Relaxed crystal structures

PdSb2 (Fm-3m), relaxed in PBEsol:
{"group": "Fm-3m", "cell": {"a": 6.535}, "sites": [["Pd", "4a", 0, 0, 0], ["Sb", "8c", 0.25, 0.25, 0.25]]}

PdSnTe (F-43m), relaxed in r2SCAN:
{"group": "F-43m", "cell": {"a": 6.663}, "sites": [["Pd", "4c", 0.25, 0.25, 0.25], ["Sn", "4a", 0, 0, 0], ["Te", "4b", 0.5, 0.5, 0.5]]}

PdSb2 (Fm-3m), relaxed in r2SCAN:
{"group": "Fm-3m", "cell": {"a": 6.592}, "sites": [["Pd", "4a", 0, 0, 0], ["Sb", "8c", 0.25, 0.25, 0.25]]}

Nb2Pd (Fmmm), relaxed in PBEsol:
{"group": "Fmmm", "cell": {"a": 3.586, "b": 4.237, "c": 12.941}, "sites": [["Pd", "4a", 0, 0, 0], ["Nb", "8i", 0, 0, 0.3378]]}

V2Pd (Fmmm), relaxed in PBEsol:
{"group": "Fmmm", "cell": {"a": 3.293, "b": 4.065, "c": 12.081}, "sites": [["Pd", "4a", 0, 0, 0], ["V", "8i", 0, 0, 0.3299]]}

V2Pd (P4/nmm), relaxed in PBEsol:
{"group": "P4/nmm", "origin": 2, "cell": {"a": 2.949, "c": 9.317}, "sites": [["Pd", "2c", 0.25, 0.25, 0.1039], ["V", "2c", 0.25, 0.25, 0.7353], ["V", "2c", 0.25, 0.25, 0.4228]]}

V2Pd (P4/nmm), relaxed in r2SCAN:
{"group": "P4/nmm", "origin": 2, "cell": {"a": 2.982, "c": 9.386}, "sites": [["Pd", "2c", 0.25, 0.25, 0.103], ["V", "2c", 0.25, 0.25, 0.7359], ["V", "2c", 0.25, 0.25, 0.4231]]}
